Relaxed surfaces of Pd3AsS5 (P212121)

Miller indices refer to the conventional cell with roughly a = 16.8 Å, b = 5.7 Å, c = 7.2 Å. A slab's termination, or an adsorbate's site, needn't be the most stable one. Unless it was free, the lattice is the bulk crystal's, which may come from another functional.

A (001) slab with S added as an adsorbate (As4Pd12S21), relaxed in r2SCAN with the first 18 atoms held:
37
Lattice="5.705 0 0 0 16.9172 0 0 0 19.1949" pbc="T T F"
As 5.021 14.691 5.872
S 5.084 3.421 6.036
S 2.253 4.976 5.976
S 2.201 16.28 6.03
S 5.06 9.032 6.101
S 2.196 10.711 6.08
Pd 2.891 2.798 6.61
Pd 0.013 16.905 6.615
Pd 0.041 5.575 6.674
Pd 2.859 8.502 6.727
Pd 2.822 14.115 6.657
Pd 0.007 11.219 6.808
S 3.503 0.568 7.132
S 0.665 2.236 7.159
S 0.653 7.799 7.168
S 3.468 11.919 7.177
As 3.508 6.224 7.313
S 0.581 13.483 7.25
S 0.677 5.057 9.401
As 0.707 10.655 9.395
S 3.586 3.483 9.453
S 3.565 9.081 9.541
S 0.744 16.175 9.546
S 3.567 14.561 9.573
Pd 0.11 2.755 9.91
Pd 2.917 5.707 9.892
Pd 0.074 8.382 9.987
Pd 2.951 11.275 10.067
Pd 0.095 14.004 10.127
Pd 2.981 16.756 10.115
S 5.171 0.485 10.635
As 2.314 2.089 10.611
S 5.128 6.165 10.61
S 2.273 7.867 10.624
S 2.273 13.406 10.737
S 5.157 11.848 10.796
S 1.242 3.015 12.176

A (001) slab with S added as an adsorbate (As4Pd12S21), relaxed in r2SCAN with the first 18 atoms held:
37
Lattice="5.705 0 0 0 16.9172 0 0 0 19.1949" pbc="T T F"
As 5.021 14.691 5.872
S 5.084 3.421 6.036
S 2.253 4.976 5.976
S 2.201 16.28 6.03
S 5.06 9.032 6.101
S 2.196 10.711 6.08
Pd 2.891 2.798 6.61
Pd 0.013 16.905 6.615
Pd 0.041 5.575 6.674
Pd 2.859 8.502 6.727
Pd 2.822 14.115 6.657
Pd 0.007 11.219 6.808
S 3.503 0.568 7.132
S 0.665 2.236 7.159
S 0.653 7.799 7.168
S 3.468 11.919 7.177
As 3.508 6.224 7.313
S 0.581 13.483 7.25
As 0.653 10.714 9.379
S 3.483 3.51 9.455
S 3.512 9.143 9.523
S 3.503 14.701 9.523
S 0.636 5.022 9.565
S 0.625 16.367 9.61
Pd 2.883 5.741 9.91
Pd 0.012 8.443 9.967
Pd 2.892 11.37 10.007
Pd 2.864 0.003 10.13
Pd 5.655 2.842 10.119
Pd 0.02 14.142 10.095
S 5.069 6.248 10.645
S 2.215 7.916 10.596
S 2.221 13.518 10.648
S 5.03 0.651 10.741
S 5.1 11.959 10.712
As 2.159 2.213 10.841
S 2.455 2.698 12.825

A (001) slab with S added as an adsorbate (As4Pd12S21), relaxed in r2SCAN with the first 18 atoms held:
37
Lattice="5.705 0 0 0 16.9172 0 0 0 19.1949" pbc="T T F"
As 5.021 14.691 5.872
S 5.084 3.421 6.036
S 2.253 4.976 5.976
S 2.201 16.28 6.03
S 5.06 9.032 6.101
S 2.196 10.711 6.08
Pd 2.891 2.798 6.61
Pd 0.013 16.905 6.615
Pd 0.041 5.575 6.674
Pd 2.859 8.502 6.727
Pd 2.822 14.115 6.657
Pd 0.007 11.219 6.808
S 3.503 0.568 7.132
S 0.665 2.236 7.159
S 0.653 7.799 7.168
S 3.468 11.919 7.177
As 3.508 6.224 7.313
S 0.581 13.483 7.25
S 3.491 3.394 9.134
S 0.647 5.03 9.345
As 0.676 10.699 9.402
S 3.528 9.099 9.555
S 3.517 14.788 9.735
S 0.681 16.4 9.841
Pd 2.925 5.566 9.901
Pd 5.649 2.853 9.973
Pd 0.047 8.406 9.973
Pd 2.909 11.353 10.041
Pd 0.033 14.172 10.244
Pd 2.898 0.068 10.443
S 5.157 6.181 10.574
S 2.247 7.854 10.635
As 2.183 2.424 10.718
S 5.115 11.953 10.728
S 2.227 13.492 10.743
S 5.077 0.75 10.897
S 2.703 4.076 12.057

A (001) slab with SH added as an adsorbate (As4HPd12S21), relaxed in r2SCAN with the first 18 atoms held:
38
Lattice="5.705 0 0 0 16.9172 0 0 0 19.1949" pbc="T T F"
As 5.021 14.691 5.872
S 5.084 3.421 6.036
S 2.253 4.976 5.976
S 2.201 16.28 6.03
S 5.06 9.032 6.101
S 2.196 10.711 6.08
Pd 2.891 2.798 6.61
Pd 0.013 16.905 6.615
Pd 0.041 5.575 6.674
Pd 2.859 8.502 6.727
Pd 2.822 14.115 6.657
Pd 0.007 11.219 6.808
S 3.503 0.568 7.132
S 0.665 2.236 7.159
S 0.653 7.799 7.168
S 3.468 11.919 7.177
As 3.508 6.224 7.313
S 0.581 13.483 7.25
As 0.66 10.703 9.375
S 3.518 9.128 9.532
S 3.502 3.496 9.564
S 0.623 5.014 9.648
S 3.513 14.69 9.608
S 0.655 16.35 9.688
Pd 2.87 5.73 9.995
Pd 0.016 8.436 9.993
Pd 2.899 11.346 10.03
Pd 5.65 2.839 10.235
Pd 0.031 14.123 10.156
Pd 2.884 16.885 10.246
S 2.217 7.915 10.622
S 5.058 6.262 10.714
S 5.109 11.937 10.737
S 2.222 13.478 10.708
As 2.162 2.192 10.773
S 5.056 0.618 10.854
S 2.758 2.858 12.835
H 1.771 2.152 13.419
